Relaxed structures: Zn3Hg2S4Se

In Zn3Hg2S4Se, every Hg atom was replaced by Be, Mg or Pb. Each began in the structure of Zn3Hg2S4Se, and the atoms and the lattice relaxed within its symmetry.

Zn3Be2S4Se (I-4m2), relaxed in PBEsol (VASP):
{"group": "I-4m2", "cell": {"a": 3.671, "c": 26.279}, "sites": [["Be", "4e", 0, 0, 0.2015], ["S", "4f", 0, 0.5, 0.0529], ["S", "4f", 0, 0.5, 0.6591], ["Se", "2c", 0, 0.5, 0.25], ["Zn", "2a", 0, 0, 0], ["Zn", "4e", 0, 0, 0.3942]]}

Zn3Pb2S4Se (I-4m2), unstable to distortion according to a learned potential, relaxed in PBEsol (VASP):
{"group": "I-4m2", "cell": {"a": 3.948, "c": 31.532}, "sites": [["Pb", "4e", 0, 0, 0.1833], ["S", "4f", 0, 0.5, 0.0403], ["S", "4f", 0, 0.5, 0.6207], ["Se", "2c", 0, 0.5, 0.25], ["Zn", "2a", 0, 0, 0], ["Zn", "4e", 0, 0, 0.4194]]}

Zn3Pb2S4Se (I-4m2), held on the lattice of Zn3Hg2S4Se, relaxed in r2SCAN (VASP):
{"group": "I-4m2", "cell": {"a": 3.961, "c": 28.787}, "sites": [["Pb", "4e", 0, 0, 0.1815], ["S", "4f", 0, 0.5, 0.0392], ["S", "4f", 0, 0.5, 0.6173], ["Se", "2c", 0, 0.5, 0.25], ["Zn", "2a", 0, 0, 0], ["Zn", "4e", 0, 0, 0.4215]]}

Zn3Pb2S4Se (I-4m2), held on the lattice of Zn3Hg2S4Se, relaxed in PBEsol (VASP):
{"group": "I-4m2", "cell": {"a": 3.94, "c": 28.549}, "sites": [["Pb", "4e", 0, 0, 0.1813], ["S", "4f", 0, 0.5, 0.0393], ["S", "4f", 0, 0.5, 0.6175], ["Se", "2c", 0, 0.5, 0.25], ["Zn", "2a", 0, 0, 0], ["Zn", "4e", 0, 0, 0.4213]]}
